Relaxed structures from a DFT study of an O vacancy holding one H in amorphous In-Ga-Zn oxide (In:Ga:Zn = 1:1:2)

They can include metastable forms and reference structures, such as a clean host or a free molecule. Learned potentials proposed many of the starting structures, and made any amorphous part.

A periodic cell (Ga18HIn18O89Zn36, charge -1), relaxed in HSE06:
162
Lattice="12.7859 0 0 0 12.7859 0 0 0 12.7859" pbc="T T T"
O 12.335 4.661 0.032
O 11.015 7.522 0.016
In 4.859 10.197 0.107
Zn 11.086 11.358 0.291
O 3.086 5.487 0.409
O 12.698 10.168 0.355
O 4.871 12.247 0.506
O 6.856 9.603 0.635
In 11.459 2.131 0.661
Zn 8.51 3.146 0.725
Zn 7.25 7.626 0.807
O 9.646 10.156 0.752
O 6.656 2.577 1.01
In 1.167 5.425 1.03
In 10.501 5.564 0.954
O 7.921 12.518 1.055
O 1.466 12.611 1.133
O 0.857 7.48 1.21
O 11.13 0.186 1.385
Ga 1.281 10.808 1.388
Zn 6.286 0.626 1.54
O 3.063 10.279 1.465
Ga 8.079 10.767 1.495
In 4.552 6.394 1.62
O 10.199 3.493 1.678
O 8.931 6.958 1.661
Zn 10.058 8.533 1.666
O 0.199 2.486 2.065
Zn 4.051 11.842 2.425
O 4.788 4.584 2.607
O 6.26 7.251 2.558
O 11.683 5.745 2.7
In 1.442 1.009 2.88
Zn 6.336 3.473 2.93
O 1.655 4.707 2.928
Zn 12.7 7.49 2.868
O 3.235 7.337 3.036
O 0.904 10.167 3.094
Ga 10.9 0.264 3.153
O 3.178 2.12 3.2
Zn 12.555 3.939 3.211
Zn 7.926 6.206 3.182
O 11.197 8.64 3.204
O 7.991 10.19 3.249
O 5.484 0.128 3.26
O 8.021 4.32 3.339
Ga 3.319 3.894 3.389
In 2.98 9.329 3.435
O 4.955 10.088 3.459
Zn 9.721 3.471 3.606
O 9.607 1.452 3.712
O 10.69 11.366 3.929
O 2.768 12.456 3.925
O 12.475 0.657 4.049
Ga 12.058 10.052 3.96
Zn 2.217 6.197 4.215
In 6.265 8.558 4.161
Ga 4.282 1.113 4.48
O 5.63 2.529 4.551
Ga 8.999 10.789 4.618
Zn 11.384 6.017 4.684
O 0.521 6.919 4.664
Zn 5.883 11.454 4.698
O 11.328 4.031 4.784
O 7.977 7.319 4.809
O 3.185 4.71 5.096
Ga 8.93 1.141 5.369
O 2.818 9.731 5.481
O 8.238 12.261 5.514
O 4.936 7.545 5.691
O 12.532 9.683 5.694
O 6.772 9.945 5.671
Ga 12.242 0.986 5.803
Zn 2.825 11.648 5.783
O 4.731 12.459 5.881
O 3.426 1.82 6.046
O 8.054 2.541 6.109
Zn 4.526 5.705 6.132
Zn 9.285 8.106 6.06
Ga 6.253 3.028 6.169
O 11.01 7.151 6.235
O 9.673 10.008 6.163
Zn 7.421 6.22 6.34
O 10.486 1.273 6.42
O 0.522 2.312 6.51
In 0.328 7.87 6.489
O 6.181 4.812 6.588
Ga 3.703 8.594 6.601
In 2.53 3.452 6.81
O 0.037 12.424 6.832
In 12.047 3.872 6.964
In 11.64 10.797 7.132
Zn 9.136 3.669 7.189
O 8.989 5.487 7.154
O 2.27 7.618 7.218
O 1.071 4.861 7.302
Zn 8.501 11.395 7.317
Ga 6.554 9.269 7.364
O 7.721 7.853 7.563
In 4.238 0.706 7.685
O 2.51 12.085 7.788
O 5.715 2.364 7.858
O 3.745 4.936 7.873
O 4.802 9.261 7.92
Zn 1.043 0.904 8.091
In 10.767 6.038 8.105
O 10.231 11.598 8.373
In 10.124 0.903 8.483
O 12.606 7.188 8.519
O 7.303 10.493 8.505
O 2.662 2.029 8.599
In 2.088 6.066 8.62
O 0.241 10.081 8.62
O 8.025 0.312 8.654
O 9.21 2.751 8.914
Zn 5.258 4.765 9.037
O 12.044 1.331 9.092
Ga 1.683 11.15 9.186
In 7.158 2.087 9.315
Zn 7.912 7.08 9.324
O 5.145 12.466 9.305
Zn 4.565 10.488 9.402
Ga 12.451 8.66 9.653
Ga 6.952 11.866 9.731
O 9.655 6.088 9.871
O 6.227 6.212 9.867
O 10.732 9.033 10.109
O 2.835 10.112 10.096
O 3.179 6.702 10.241
Zn 10.067 10.84 10.206
Ga 3.042 2.656 10.272
H 11.395 3.912 10.344
O 1.142 12.439 10.414
O 1.813 4.044 10.531
Ga 12.293 0.456 10.671
O 4.579 3.701 10.677
O 7.348 3.716 10.656
In 9.568 3.846 10.718
Zn 2.611 8.445 11.04
O 5.79 10.62 10.951
O 8.351 11.46 10.964
O 6.669 1.057 11.145
Zn 5.143 7.213 11.115
O 0.677 8.217 11.107
Zn 0.059 3.686 11.191
Zn 9.913 7.612 11.195
O 7.993 7.928 11.207
O 10.994 12.171 11.297
Zn 4.897 0.147 11.403
Zn 3.264 5.119 11.388
O 3.355 1.346 11.501
Zn 7.526 9.749 11.496
Zn 7.271 5.53 11.553
O 0.062 1.768 11.884
Zn 6.003 2.866 11.932
Zn 8.507 0.377 12.082
O 9.597 2.068 12.11
Zn 1.787 0.556 12.191
O 4.155 8.411 12.222
O 8.95 4.897 12.437
Ga 12.658 8.361 12.741
O 5.98 6.326 12.753

A periodic cell (Ga18HIn18O89Zn36, charge +1), relaxed in r2SCAN:
162
Lattice="12.7859 0 0 0 12.7859 0 0 0 12.7859" pbc="T T T"
O 11.037 7.52 0.028
O 5.894 6.374 0.054
Ga 12.702 8.364 0.143
In 4.873 10.26 0.17
Zn 11.131 11.362 0.392
O 2.927 5.546 0.549
O 4.903 12.317 0.545
In 11.595 2.265 0.594
Zn 8.502 3.078 0.633
O 12.703 10.149 0.609
O 6.873 9.662 0.654
Zn 7.239 7.672 0.78
O 9.685 10.157 0.831
In 10.441 5.497 0.867
O 6.657 2.59 0.968
O 7.954 12.569 1
In 0.971 5.327 1.159
O 11.211 0.295 1.319
O 1.486 12.658 1.274
Zn 6.318 0.671 1.54
O 0.769 7.451 1.456
O 3.131 10.322 1.533
Ga 1.353 10.849 1.479
Ga 8.103 10.825 1.48
O 10.139 3.423 1.572
O 8.932 6.937 1.622
In 4.48 6.447 1.708
Zn 10.058 8.497 1.673
O 0.356 2.544 1.999
O 11.875 5.512 2.39
Zn 4.155 11.893 2.484
O 4.805 4.634 2.647
O 6.273 7.345 2.578
Zn 6.321 3.48 2.888
In 1.511 1.076 3.019
Ga 11.044 0.414 3.108
O 1.666 4.678 3.09
Zn 7.852 6.189 3.112
Zn 12.467 7.21 3.102
O 3.282 2.155 3.179
O 8.006 4.326 3.228
O 3.281 7.338 3.243
O 1.009 10.202 3.183
O 5.599 0.213 3.287
Zn 12.581 3.839 3.321
O 8.01 10.286 3.26
O 11.064 8.582 3.417
Zn 9.704 3.507 3.514
Ga 3.364 3.932 3.48
In 3.061 9.354 3.476
O 5.042 10.195 3.524
O 9.608 1.442 3.623
O 10.868 11.44 3.762
Ga 12.147 10.04 3.919
O 2.857 12.465 3.932
In 6.428 8.717 4.132
O 12.489 0.957 4.179
Zn 2.175 6.194 4.32
Ga 4.348 1.185 4.5
Ga 9.181 10.976 4.452
O 5.61 2.655 4.586
O 11.235 3.86 4.692
O 8.155 7.374 4.703
Zn 6.08 11.566 4.732
O 0.403 6.687 4.882
Zn 9.851 8.204 5.125
O 3.268 4.758 5.21
Ga 8.879 1.219 5.26
O 8.273 12.301 5.436
O 2.939 9.706 5.531
Zn 11.705 5.473 5.607
O 12.639 9.71 5.657
Zn 3.003 11.637 5.706
O 5.246 7.57 5.849
O 6.851 9.978 5.819
Ga 12.165 1.309 5.944
O 8.149 2.744 5.923
O 9.795 10.032 5.918
O 4.873 12.565 5.853
O 3.243 1.778 5.995
Ga 6.368 3.196 6.135
Zn 4.632 5.719 6.233
Zn 7.33 6.548 6.223
O 11.032 7.295 6.348
O 10.362 1.492 6.46
O 6.422 4.965 6.592
In 0.443 7.954 6.575
Ga 3.846 8.578 6.626
In 2.555 3.497 6.873
Zn 9.592 3.494 6.919
O 0.414 2.408 7.008
In 11.628 10.824 7.037
O 12.565 12.625 6.956
Zn 8.434 11.068 7.104
O 2.409 7.559 7.165
O 10.869 4.797 7.363
Ga 6.582 9.116 7.444
O 1.096 4.904 7.496
In 4.313 0.758 7.629
O 2.586 12.03 7.599
O 5.708 2.465 7.74
O 7.777 7.695 7.716
Zn 1.283 0.824 7.958
O 3.879 4.959 7.953
O 4.84 9.203 8.048
In 10.604 6.751 8.278
O 10.108 11.467 8.273
In 9.836 0.751 8.363
O 7.81 0.298 8.488
In 12.403 3.786 8.475
O 0.255 9.992 8.482
O 2.829 2.063 8.602
O 12.714 7.21 8.596
O 7.397 10.343 8.571
In 2.227 6.129 8.693
O 9.096 2.808 8.753
Ga 1.683 11.115 8.96
In 7.081 2.111 9.239
Zn 5.304 4.739 9.226
O 5.138 12.454 9.264
Zn 4.527 10.505 9.445
Zn 7.733 7.222 9.557
Ga 6.946 11.817 9.621
Ga 12.506 8.706 9.708
O 0.993 12.662 9.703
O 10.655 8.791 9.806
O 11.076 1.25 9.907
O 9.518 6.081 9.874
O 6.127 6.287 10.039
O 2.754 10.19 10.081
Zn 10.059 10.719 10.109
Ga 3.076 2.627 10.315
O 3.119 6.755 10.411
O 7.184 3.807 10.508
In 9.376 3.948 10.514
O 1.872 4.005 10.6
Ga 12.351 0.182 10.747
H 10.485 1.569 10.672
O 4.542 3.719 10.828
O 8.413 11.542 10.879
Zn 0.027 3.637 10.999
O 5.791 10.703 10.979
O 6.638 1.12 11.118
Zn 2.559 8.558 11.119
Zn 4.996 7.253 11.223
O 0.637 8.364 11.234
Zn 9.902 7.655 11.274
O 8.019 8.042 11.343
O 11.396 11.536 11.266
Zn 4.925 0.098 11.389
O 3.335 1.253 11.495
Zn 7.546 9.878 11.528
Zn 3.175 5.12 11.553
Zn 7.099 5.462 11.676
O 0.15 1.606 11.838
O 9.591 2.085 11.858
Zn 5.941 2.859 11.942
Zn 8.385 0.443 12.01
O 4.083 8.504 12.302
O 8.86 4.86 12.353
Zn 1.859 0.88 12.54
O 12.237 4.43 12.646

A periodic cell (Ga18HIn18O89Zn36, charge +1), relaxed in HSE06:
162
Lattice="12.7859 0 0 0 12.7859 0 0 0 12.7859" pbc="T T T"
O 11.035 7.517 0.018
O 5.888 6.38 0.068
Ga 12.696 8.367 0.127
In 4.87 10.257 0.185
Zn 11.139 11.361 0.4
O 2.921 5.577 0.549
In 11.618 2.26 0.629
Zn 8.511 3.074 0.611
O 12.719 10.149 0.595
O 4.898 12.296 0.563
O 6.87 9.666 0.651
Zn 7.223 7.679 0.804
O 9.691 10.16 0.849
In 10.447 5.494 0.86
O 6.665 2.579 0.964
O 7.946 12.558 0.988
In 0.974 5.357 1.161
O 11.219 0.297 1.337
O 1.502 12.648 1.294
O 0.749 7.457 1.445
Zn 6.318 0.657 1.546
O 3.124 10.308 1.542
Ga 1.35 10.84 1.494
Ga 8.106 10.823 1.48
O 10.149 3.42 1.552
O 8.933 6.935 1.609
In 4.479 6.427 1.724
Zn 10.062 8.492 1.674
O 0.351 2.519 2.033
O 11.868 5.523 2.381
Zn 4.137 11.898 2.488
O 4.782 4.616 2.644
O 6.26 7.338 2.589
Zn 6.316 3.483 2.883
In 1.508 1.06 3.034
Ga 11.06 0.408 3.126
O 1.661 4.683 3.076
Zn 7.866 6.197 3.112
Zn 12.459 7.215 3.098
O 3.261 2.151 3.206
O 8.002 4.331 3.198
O 3.267 7.337 3.229
O 0.998 10.181 3.188
O 5.587 0.21 3.289
Zn 12.572 3.852 3.31
O 8.013 10.303 3.26
O 11.064 8.585 3.423
Zn 9.686 3.491 3.495
Ga 3.344 3.924 3.483
In 3.065 9.345 3.469
O 5.04 10.176 3.511
O 9.626 1.431 3.636
O 10.873 11.438 3.776
Ga 12.143 10.036 3.936
O 2.846 12.464 3.939
In 6.424 8.716 4.127
O 12.498 0.947 4.199
Zn 2.167 6.189 4.314
Ga 4.352 1.187 4.505
Ga 9.181 10.982 4.457
O 5.625 2.64 4.581
O 11.213 3.871 4.669
O 8.15 7.388 4.694
Zn 6.052 11.555 4.72
O 0.393 6.681 4.883
Zn 9.842 8.214 5.141
O 3.254 4.752 5.208
Ga 8.909 1.215 5.274
O 2.946 9.712 5.509
O 8.302 12.306 5.453
Zn 11.667 5.474 5.584
O 12.617 9.691 5.676
Zn 2.996 11.639 5.714
O 5.224 7.573 5.825
O 6.841 9.98 5.796
O 4.863 12.568 5.848
O 8.178 2.744 5.913
O 9.801 10.041 5.921
Ga 12.184 1.3 5.963
O 3.264 1.792 6.011
Ga 6.397 3.184 6.118
Zn 4.654 5.704 6.193
Zn 7.318 6.574 6.22
O 11.004 7.266 6.352
O 10.383 1.484 6.483
O 6.439 4.961 6.508
In 0.422 7.936 6.565
Ga 3.84 8.584 6.607
In 2.594 3.499 6.895
Zn 9.616 3.48 6.93
O 12.593 12.611 6.945
O 0.424 2.407 7.022
In 11.637 10.835 7.045
O 2.395 7.577 7.15
Zn 8.456 11.076 7.109
O 10.91 4.776 7.367
Ga 6.564 9.145 7.427
In 4.332 0.765 7.619
O 1.154 4.885 7.556
O 2.589 12.038 7.61
O 5.745 2.454 7.723
O 7.727 7.716 7.707
O 3.925 4.97 7.944
Zn 1.308 0.835 7.964
O 4.826 9.215 8.025
In 10.641 6.705 8.282
O 10.124 11.489 8.271
In 9.839 0.763 8.379
O 7.831 0.317 8.506
In 12.437 3.784 8.488
O 0.238 10.018 8.5
O 7.381 10.367 8.547
O 2.867 2.067 8.611
O 12.7 7.235 8.573
In 2.296 6.151 8.661
O 9.091 2.819 8.758
Ga 1.669 11.135 8.963
In 7.082 2.115 9.239
O 5.153 12.454 9.224
Zn 5.303 4.738 9.269
Zn 4.517 10.525 9.424
Zn 7.728 7.229 9.538
Ga 6.946 11.831 9.607
Ga 12.497 8.716 9.701
O 0.977 12.678 9.707
O 9.514 6.076 9.847
O 10.658 8.803 9.821
O 11.056 1.259 9.928
O 6.134 6.289 10.055
O 2.746 10.198 10.057
Zn 10.065 10.731 10.109
Ga 3.088 2.596 10.336
O 3.115 6.741 10.41
O 7.173 3.804 10.509
In 9.351 3.947 10.509
H 10.463 1.579 10.688
O 1.877 3.94 10.662
Ga 12.337 0.196 10.75
O 4.538 3.705 10.844
O 8.4 11.532 10.866
Zn 0.027 3.629 11.028
O 5.765 10.745 10.982
O 6.621 1.114 11.098
Zn 2.555 8.567 11.095
Zn 4.992 7.248 11.238
O 0.632 8.364 11.221
Zn 9.891 7.666 11.267
O 8.012 8.057 11.316
O 11.384 11.557 11.275
Zn 4.931 0.061 11.392
O 3.339 1.213 11.499
Zn 7.51 9.884 11.517
Zn 3.151 5.102 11.561
Zn 7.111 5.487 11.682
O 9.553 2.091 11.833
O 0.137 1.59 11.868
Zn 5.942 2.84 11.943
Zn 8.362 0.432 11.995
O 8.877 4.872 12.337
O 4.084 8.54 12.265
Zn 1.856 0.867 12.549
O 12.257 4.435 12.675

A periodic cell (Ga18HIn18O89Zn36, charge +1), relaxed in r2SCAN:
162
Lattice="12.7859 0 0 0 12.7859 0 0 0 12.7859" pbc="T T T"
O 5.943 6.426 0.013
O 11.061 7.549 0.009
Ga 12.678 8.46 0.124
In 4.911 10.293 0.19
Zn 11.069 11.43 0.233
O 12.7 10.299 0.377
O 4.783 12.361 0.407
O 3.123 6.035 0.495
In 11.328 2.109 0.551
In 10.402 5.473 0.723
Zn 7.34 7.632 0.738
O 6.896 9.635 0.674
Zn 8.391 3.107 0.761
O 9.712 10.16 0.812
O 6.538 2.557 0.963
O 7.881 12.523 1.04
In 1.287 5.73 1.289
O 1.687 12.66 1.333
O 11.162 0.194 1.389
Ga 1.283 10.856 1.437
Zn 6.226 0.629 1.471
O 3.073 10.319 1.485
Ga 8.126 10.796 1.522
O 10.121 3.482 1.609
O 9.011 6.895 1.612
O 0.754 7.75 1.564
Zn 10.082 8.498 1.678
In 4.67 6.478 1.782
O 0.199 2.465 1.904
O 12.048 5.537 2.054
Zn 3.795 12.114 2.24
O 4.813 4.575 2.575
O 6.435 7.263 2.583
Zn 6.322 3.422 2.879
In 1.405 1.129 3.038
O 5.4 0.105 3.142
Zn 12.551 3.881 3.107
O 1.709 4.686 3.063
Zn 7.998 6.13 3.144
Zn 12.374 7.159 3.129
O 0.913 10.246 3.133
Ga 10.959 0.321 3.17
O 3.235 2.14 3.156
O 8.013 4.259 3.227
O 3.281 7.297 3.211
O 8.031 10.249 3.287
Ga 3.38 3.912 3.439
In 3.041 9.328 3.391
O 5.059 9.98 3.403
O 11.02 8.535 3.455
Zn 9.741 3.506 3.574
O 9.615 1.456 3.708
Ga 12.084 10.024 3.925
O 10.77 11.385 3.887
O 2.745 12.482 3.937
In 6.482 8.622 4.133
O 12.423 0.912 4.166
Ga 4.345 1.117 4.442
Zn 2.244 6.186 4.38
O 5.713 2.523 4.544
Zn 5.862 11.393 4.531
O 11.341 3.965 4.608
Ga 9.071 10.874 4.634
O 8.232 7.297 4.75
O 0.453 6.674 4.844
O 3.339 4.719 5.175
Zn 9.901 8.124 5.29
Ga 8.993 1.232 5.392
O 2.921 9.651 5.457
O 12.589 9.645 5.649
O 8.387 12.328 5.593
O 6.885 9.977 5.708
Zn 2.944 11.586 5.654
Zn 12.046 5.278 5.795
O 5.247 7.505 5.792
O 4.864 12.453 5.763
Ga 12.195 1.204 5.944
O 3.356 1.73 5.947
O 8.256 2.781 6.019
Ga 6.433 3.137 6.095
O 9.786 9.957 6.08
Zn 4.663 5.685 6.263
Zn 7.321 6.526 6.264
O 11.116 7.103 6.422
O 10.46 1.511 6.606
O 6.433 4.908 6.56
In 0.481 7.945 6.552
Ga 3.887 8.562 6.562
O 0.619 2.282 6.828
In 2.646 3.442 6.785
O 12.717 12.493 6.826
Zn 9.644 3.462 7.116
O 2.45 7.508 7.104
In 11.625 10.796 7.051
O 1.059 4.861 7.29
Zn 8.527 11.371 7.31
Ga 6.676 9.221 7.383
In 4.402 0.671 7.552
O 11.094 4.548 7.626
O 2.671 11.938 7.578
O 5.804 2.324 7.66
O 7.759 7.73 7.697
Zn 1.398 0.702 7.842
O 4.902 9.256 7.936
O 3.867 4.897 7.963
In 10.757 6.531 8.345
In 12.711 3.442 8.433
O 0.303 9.938 8.445
O 10.256 11.628 8.361
O 2.897 2.007 8.497
In 2.165 6.067 8.618
O 0.012 7.165 8.642
O 7.435 10.425 8.553
O 7.987 0.314 8.652
In 10.024 0.902 8.654
Ga 1.713 11.082 8.946
O 9.1 2.867 8.982
In 7.087 2.103 9.263
Zn 5.277 4.724 9.284
O 5.166 12.439 9.255
O 11.706 1.834 9.425
Zn 4.573 10.448 9.422
Zn 7.777 7.223 9.524
Ga 12.562 8.693 9.715
Ga 6.963 11.821 9.718
O 1.036 12.648 9.661
O 9.553 6.099 9.908
O 10.755 8.953 9.94
O 1.357 3.783 9.996
O 6.094 6.371 9.976
O 2.79 10.146 10.035
Ga 2.884 2.636 10.192
Zn 10.123 10.818 10.163
O 3.037 6.705 10.345
O 6.786 3.818 10.417
Ga 12.418 0.531 10.581
In 9.594 3.835 10.769
O 4.206 3.772 10.885
O 5.838 10.661 10.948
O 8.428 11.497 10.952
O 6.58 1.101 11.125
Zn 2.582 8.52 11.081
Zn 5.11 7.391 11.204
Zn 9.94 7.71 11.242
O 0.673 8.329 11.25
O 11.182 12.13 11.181
Zn 4.804 0.149 11.275
O 8.048 8.018 11.34
O 3.2 1.298 11.404
Zn 3.336 5.284 11.622
Zn 7.044 5.452 11.566
Zn 7.568 9.842 11.556
Zn 0.354 3.737 11.651
O 0.167 1.69 11.942
Zn 5.82 2.841 11.923
O 11.337 4.263 11.867
Zn 8.358 0.396 12.056
O 9.457 2.007 12.064
O 4.13 8.601 12.194
O 8.641 4.791 12.383
Zn 1.843 0.913 12.596
H 1.354 4.376 12.732

A periodic cell (Ga18HIn18O89Zn36, charge +1), relaxed in HSE06:
162
Lattice="12.7859 0 0 0 12.7859 0 0 0 12.7859" pbc="T T T"
O 5.957 6.405 0.032
Ga 12.686 8.46 0.094
In 4.911 10.282 0.211
Zn 11.091 11.403 0.24
O 12.728 10.29 0.376
O 4.783 12.331 0.426
O 3.146 6.018 0.497
In 11.303 2.023 0.588
In 10.44 5.49 0.672
Zn 7.345 7.635 0.723
O 6.893 9.643 0.68
O 9.714 10.155 0.818
Zn 8.349 3.255 0.899
O 6.521 2.531 0.96
O 7.883 12.513 1.052
In 1.316 5.758 1.296
O 11.175 0.14 1.438
O 1.694 12.644 1.356
Zn 6.223 0.602 1.48
O 0.761 7.758 1.535
O 3.071 10.309 1.512
Ga 1.282 10.839 1.469
Ga 8.136 10.791 1.526
O 10.199 3.496 1.568
O 9.026 6.882 1.584
Zn 10.088 8.49 1.672
In 4.677 6.452 1.792
O 0.189 2.425 1.909
O 12.066 5.563 2.015
Zn 3.767 12.126 2.241
O 4.782 4.574 2.614
O 6.429 7.256 2.578
Zn 6.258 3.379 2.87
In 1.398 1.123 3.049
Zn 12.521 3.891 3.043
O 8.007 4.213 2.965
O 5.373 0.096 3.147
O 1.688 4.687 3.052
Zn 7.993 6.11 3.099
Zn 12.382 7.178 3.098
Ga 10.979 0.296 3.213
O 3.214 2.143 3.178
O 3.253 7.277 3.196
O 0.903 10.226 3.155
O 8.061 10.243 3.29
In 3.067 9.303 3.386
O 5.076 9.95 3.395
Zn 9.709 3.462 3.515
Ga 3.341 3.91 3.456
O 11.024 8.536 3.457
O 9.621 1.43 3.706
O 10.784 11.378 3.941
Ga 12.084 10.011 3.959
O 2.728 12.502 3.957
In 6.504 8.617 4.117
O 12.429 0.925 4.194
Ga 4.332 1.11 4.449
Zn 2.21 6.175 4.382
O 5.735 2.486 4.541
O 11.279 3.972 4.532
Zn 5.83 11.381 4.526
O 8.228 7.27 4.714
Ga 9.066 10.879 4.655
O 0.41 6.654 4.844
O 3.303 4.717 5.185
Zn 9.872 8.139 5.283
Ga 9.016 1.233 5.398
O 2.944 9.663 5.429
O 8.408 12.339 5.61
Zn 11.832 5.341 5.677
O 12.57 9.61 5.686
O 6.889 9.977 5.686
Zn 2.929 11.59 5.667
O 5.237 7.512 5.764
O 4.848 12.451 5.764
Ga 12.216 1.207 5.973
O 3.386 1.758 5.967
O 8.296 2.807 5.975
Ga 6.463 3.118 6.076
O 9.787 9.959 6.094
Zn 4.69 5.67 6.201
Zn 7.306 6.562 6.262
O 6.459 4.905 6.409
O 11.044 7.063 6.409
In 0.45 7.897 6.549
Ga 3.89 8.571 6.536
O 10.472 1.514 6.616
In 2.689 3.451 6.831
O 12.732 12.489 6.828
O 0.627 2.292 6.856
Zn 9.658 3.449 7.144
O 2.441 7.531 7.074
In 11.64 10.805 7.066
Zn 8.549 11.381 7.328
O 1.165 4.84 7.427
Ga 6.661 9.256 7.37
In 4.426 0.68 7.543
O 5.859 2.31 7.641
O 11.134 4.538 7.606
O 2.673 11.953 7.592
O 7.71 7.758 7.689
Zn 1.425 0.721 7.85
O 3.951 4.919 7.946
O 4.89 9.272 7.911
In 10.78 6.494 8.35
O 10.273 11.651 8.358
O 2.95 2.009 8.51
In 12.744 3.455 8.459
O 0.29 9.999 8.485
O 7.41 10.458 8.541
In 2.284 6.108 8.59
O 12.759 7.224 8.595
O 8.014 0.336 8.666
In 10.033 0.915 8.656
O 9.099 2.882 9.003
Ga 1.709 11.117 8.966
O 5.184 12.452 9.226
In 7.092 2.105 9.271
Zn 5.27 4.716 9.342
O 11.695 1.846 9.431
Zn 4.576 10.476 9.398
Zn 7.769 7.237 9.514
Ga 12.548 8.725 9.708
Ga 6.969 11.85 9.722
O 1.044 12.69 9.676
O 9.53 6.157 9.871
O 6.103 6.364 9.999
O 10.76 9.001 9.972
O 2.798 10.17 10.027
O 1.344 3.671 10.066
Ga 2.883 2.581 10.221
Zn 10.126 10.853 10.171
O 6.763 3.791 10.436
O 3.042 6.698 10.36
Ga 12.41 0.549 10.585
In 9.607 3.764 10.821
O 4.181 3.748 10.904
O 5.816 10.711 10.957
O 8.423 11.51 10.951
O 6.582 1.079 11.11
Zn 2.588 8.545 11.068
Zn 9.926 7.735 11.222
O 0.677 8.332 11.224
O 11.203 12.133 11.198
Zn 4.815 0.097 11.284
Zn 5.101 7.353 11.251
O 8.031 8.045 11.339
O 3.209 1.252 11.431
Zn 3.251 5.239 11.621
Zn 7.061 5.45 11.558
Zn 7.542 9.867 11.556
Zn 0.314 3.713 11.692
O 11.34 4.385 11.773
Zn 5.806 2.809 11.931
O 0.135 1.673 11.981
Zn 8.345 0.413 12.076
O 9.505 1.985 12.075
O 4.131 8.62 12.186
O 8.653 4.785 12.375
Zn 1.826 0.904 12.613
H 1.349 4.406 12.737
O 11.064 7.568 12.778

A periodic cell (Ga18HIn18O89Zn36, charge +1), relaxed in r2SCAN:
162
Lattice="12.7859 0 0 0 12.7859 0 0 0 12.7859" pbc="T T T"
O 5.993 6.273 0.017
O 11.066 7.595 0.076
Ga 12.744 8.394 0.144
In 4.884 10.187 0.171
Zn 11.115 11.364 0.272
O 12.73 10.216 0.418
O 2.959 5.569 0.5
O 4.917 12.245 0.517
In 11.48 2.076 0.582
O 6.905 9.574 0.647
O 9.702 10.114 0.748
In 10.522 5.521 0.839
Zn 7.258 7.594 0.797
O 6.612 2.535 0.989
Zn 8.369 3.364 1.007
O 7.956 12.499 1.016
In 1.003 5.442 1.146
O 1.552 12.677 1.209
O 11.24 0.157 1.393
Ga 1.312 10.882 1.413
Zn 6.323 0.605 1.528
O 0.794 7.548 1.513
O 3.077 10.301 1.469
Ga 8.136 10.76 1.472
O 10.223 3.433 1.573
O 8.961 6.92 1.612
In 4.503 6.416 1.665
Zn 10.075 8.501 1.713
O 0.288 2.511 1.924
O 11.89 5.561 2.406
Zn 4.057 11.908 2.404
O 6.292 7.24 2.554
O 4.776 4.612 2.655
Zn 6.234 3.4 2.904
In 1.464 1.07 2.961
O 8.015 4.226 2.959
O 1.645 4.667 3.028
Zn 7.91 6.126 3.1
Zn 12.458 7.236 3.143
O 0.931 10.217 3.108
Ga 11.001 0.343 3.162
O 3.252 2.125 3.174
Zn 12.529 3.827 3.216
O 3.29 7.316 3.198
O 8.063 10.176 3.23
O 5.533 0.163 3.251
Ga 3.311 3.904 3.442
In 3.007 9.334 3.399
O 5.015 10.119 3.406
Zn 9.737 3.46 3.519
O 11.036 8.575 3.457
O 9.58 1.42 3.625
Ga 12.109 10.049 3.93
O 10.8 11.409 3.872
O 2.8 12.437 3.91
In 6.404 8.654 4.048
O 12.468 0.945 4.146
Zn 2.182 6.178 4.268
Ga 4.317 1.139 4.491
Ga 9.096 10.888 4.542
O 5.645 2.574 4.588
Zn 5.956 11.493 4.647
O 11.242 3.858 4.672
O 8.162 7.29 4.692
O 0.432 6.663 4.892
O 3.204 4.706 5.178
Zn 9.825 8.162 5.204
Ga 8.915 1.192 5.297
O 2.91 9.656 5.47
O 8.276 12.289 5.484
Zn 11.779 5.408 5.634
O 12.636 9.678 5.65
O 6.838 9.965 5.656
Zn 2.92 11.604 5.702
O 5.234 7.501 5.757
O 4.825 12.491 5.829
Ga 12.204 1.247 5.932
O 8.181 2.754 5.909
O 3.301 1.764 5.994
O 9.761 9.983 6.012
Ga 6.375 3.143 6.143
Zn 4.579 5.66 6.173
Zn 7.23 6.544 6.202
O 11.067 7.235 6.365
O 10.401 1.443 6.469
In 0.526 7.963 6.543
O 6.376 4.924 6.574
Ga 3.872 8.543 6.552
In 2.493 3.44 6.847
O 12.738 12.525 6.81
O 0.481 2.37 6.926
Zn 9.619 3.445 6.945
In 11.667 10.815 7.043
O 2.469 7.5 7.134
Zn 8.511 11.272 7.219
Ga 6.622 9.237 7.318
O 10.921 4.71 7.418
In 4.302 0.704 7.618
O 1.04 4.827 7.568
O 7.724 7.739 7.647
O 2.623 11.978 7.63
O 5.747 2.397 7.746
O 3.84 4.915 7.901
O 4.885 9.223 7.935
Zn 1.226 0.755 8.034
In 10.804 6.651 8.289
O 10.203 11.518 8.299
O 7.94 0.275 8.534
In 9.985 0.81 8.496
In 12.397 3.556 8.526
O 0.31 10.022 8.506
O 7.4 10.388 8.528
O 2.812 2.01 8.588
O 0.048 7.246 8.59
In 2.206 6.085 8.684
O 9.156 2.787 8.813
Ga 1.762 11.093 9.035
O 11.775 1.451 9.188
In 7.124 2.085 9.24
Zn 5.257 4.747 9.151
O 5.167 12.419 9.261
Zn 4.582 10.454 9.401
Zn 7.496 7.521 9.47
Ga 12.594 8.728 9.72
Ga 6.973 11.835 9.675
O 10.747 8.865 9.847
O 1.153 12.61 9.88
O 6.203 6.211 9.994
O 2.833 10.076 10.077
Zn 10.104 10.755 10.112
O 10.228 5.996 10.192
Ga 3.121 2.593 10.279
O 3.195 6.69 10.375
Ga 12.351 0.404 10.587
O 7.329 3.663 10.631
O 1.896 3.957 10.579
H 11.085 5.691 10.556
In 9.527 3.569 10.758
O 4.61 3.684 10.756
O 8.425 11.471 10.898
O 5.801 10.613 10.969
O 6.696 1.007 11.093
Zn 0.05 3.689 11.086
Zn 2.63 8.47 11.146
Zn 5.027 7.115 11.25
O 8.074 8.02 11.201
O 0.699 8.283 11.24
O 11.241 11.9 11.194
Zn 9.962 7.83 11.333
Zn 4.93 0.062 11.386
O 3.397 1.274 11.514
Zn 3.199 5.049 11.529
Zn 7.218 5.404 11.586
Zn 7.558 9.847 11.553
O 0.136 1.702 11.824
O 9.771 1.856 11.943
Zn 5.997 2.784 11.931
Zn 8.478 0.383 12.049
Zn 1.83 0.869 12.425
O 8.922 4.813 12.39
O 4.139 8.38 12.367
O 12.307 4.748 12.572
